Relaxed structures from a DFT study of S on O's site next to S on O's site in ZnO (P63mc)

They can include metastable forms, forms that only their symmetry keeps from distorting, and reference structures, such as a clean host or a free molecule. Many lattices were held, and may come from another functional. Learned potentials proposed many of the starting structures, and made any amorphous part.

A supercell with the defect (68 O, 2 S and 70 Zn atoms, charge +2), relaxed in r2SCAN:
140
Lattice="0 11.2078 -5.2115 8.0885 -8.4059 -5.2115 -8.0885 -8.4059 -5.2115" pbc="T T T"
O 0 -9.631 -13.715
S -1.084 -6.501 -13.706
S 1.079 -6.497 -13.713
O -0.001 -3.52 -13.669
Zn -3.253 -1.828 -13.033
Zn 3.252 -1.828 -13.034
Zn 0 -1.682 -12.993
Zn -1.58 -4.363 -12.909
Zn 1.579 -4.363 -12.909
Zn 0.002 -8.236 -12.493
O -0.001 -13.046 -11.078
O -1.594 -10.267 -11.065
O 1.594 -10.268 -11.065
O -3.228 -1.868 -11.055
O 3.228 -1.868 -11.056
O -4.848 0.917 -11.088
O 4.847 0.916 -11.088
O -3.196 -7.474 -11.031
O 3.199 -7.476 -11.031
O -1.6 -4.626 -10.983
O 1.6 -4.626 -10.984
O 0 -1.828 -11.027
O -1.637 0.941 -10.977
O 1.636 0.941 -10.977
O 0.003 -7.57 -10.76
Zn -6.509 1.852 -10.797
Zn 6.507 1.85 -10.795
Zn -4.862 -0.948 -10.462
Zn 4.861 -0.949 -10.462
Zn 0 -14.908 -10.437
Zn -1.624 -12.156 -10.421
Zn 1.623 -12.156 -10.421
Zn -1.618 -6.494 -10.372
Zn 1.622 -6.494 -10.373
Zn -3.26 -3.72 -10.391
Zn 3.26 -3.719 -10.392
Zn -1.633 -0.931 -10.391
Zn 1.632 -0.931 -10.391
Zn -3.267 1.876 -10.421
Zn 0 1.885 -10.422
Zn 3.266 1.875 -10.421
Zn 0 -3.666 -10.335
Zn 0 -9.516 -10.184
O -4.825 -6.563 -8.463
O 4.826 -6.563 -8.462
O -6.443 -3.846 -8.483
O 6.443 -3.845 -8.483
O -4.863 -0.992 -8.469
O 4.862 -0.992 -8.469
O -4.868 4.699 -8.452
O 4.868 4.7 -8.453
O -1.649 -12.085 -8.449
O 1.649 -12.086 -8.449
O -3.222 -9.328 -8.43
O 3.221 -9.329 -8.43
O -1.621 -6.532 -8.411
O 1.623 -6.532 -8.411
O -3.235 -3.752 -8.43
O 3.235 -3.752 -8.43
O 0 -3.71 -8.384
O -1.63 -0.929 -8.417
O 1.629 -0.929 -8.417
O -3.304 1.859 -8.438
O 0 1.874 -8.444
O 3.305 1.859 -8.437
O -1.64 4.641 -8.45
O 1.641 4.641 -8.45
O 0 -9.369 -8.277
Zn -4.838 -10.281 -7.875
Zn 4.838 -10.281 -7.875
Zn -3.229 -7.47 -7.786
Zn 0.001 -7.452 -7.798
Zn 3.23 -7.472 -7.787
Zn -4.827 -4.718 -7.806
Zn -1.613 -4.67 -7.798
Zn 1.613 -4.67 -7.798
Zn 4.827 -4.718 -7.806
Zn -6.402 -2.035 -7.829
Zn 6.401 -2.034 -7.829
Zn -3.213 -1.91 -7.807
Zn 3.212 -1.91 -7.807
Zn 0 -1.838 -7.781
Zn -1.611 0.952 -7.84
Zn 1.611 0.952 -7.84
Zn -3.262 3.745 -7.825
Zn 3.262 3.745 -7.825
Zn 0 3.751 -7.839
Zn -1.62 6.51 -7.834
Zn 1.62 6.51 -7.834
Zn -1.657 -10.264 -7.724
Zn 1.657 -10.264 -7.724
Zn -4.662 0.74 -7.704
Zn 4.664 0.741 -7.705
O -0.001 9.233 -6.059
O -6.492 -7.439 -5.914
O 6.493 -7.441 -5.912
O -1.643 0.945 -5.866
O 1.644 0.945 -5.866
O -3.262 3.727 -5.857
O 0 3.732 -5.869
O 3.262 3.727 -5.857
O -1.629 6.509 -5.856
O 1.629 6.508 -5.856
O -3.255 -7.474 -5.816
O 0.001 -7.461 -5.822
O 3.255 -7.474 -5.816
O -4.857 -4.673 -5.835
O -1.634 -4.676 -5.835
O 1.634 -4.676 -5.835
O 4.857 -4.673 -5.835
O -3.268 -1.86 -5.837
O 0 -1.859 -5.806
O 3.268 -1.86 -5.837
Zn 0 -3.761 -5.258
Zn 0 1.865 -5.273
Zn 0 7.434 -5.269
Zn -4.878 -6.543 -5.225
Zn -1.625 -6.54 -5.213
Zn 1.626 -6.539 -5.213
Zn 4.878 -6.543 -5.225
Zn -3.239 -3.74 -5.218
Zn 3.239 -3.74 -5.218
Zn -4.882 -0.954 -5.173
Zn 4.883 -0.953 -5.174
Zn -1.64 -0.919 -5.246
Zn 1.64 -0.919 -5.246
Zn -3.243 1.881 -5.208
Zn 3.244 1.881 -5.209
Zn -1.622 4.638 -5.248
Zn 1.622 4.638 -5.248
O 0 -3.817 -3.29
O -1.634 -0.933 -3.259
O 1.634 -0.933 -3.259
O 0 1.854 -3.302
O -3.222 -3.739 -3.245
O 3.222 -3.738 -3.245
Zn 0 -1.932 -2.821
Zn -1.614 0.953 -2.687
Zn 1.615 0.954 -2.687
Zn 0 3.699 -2.632
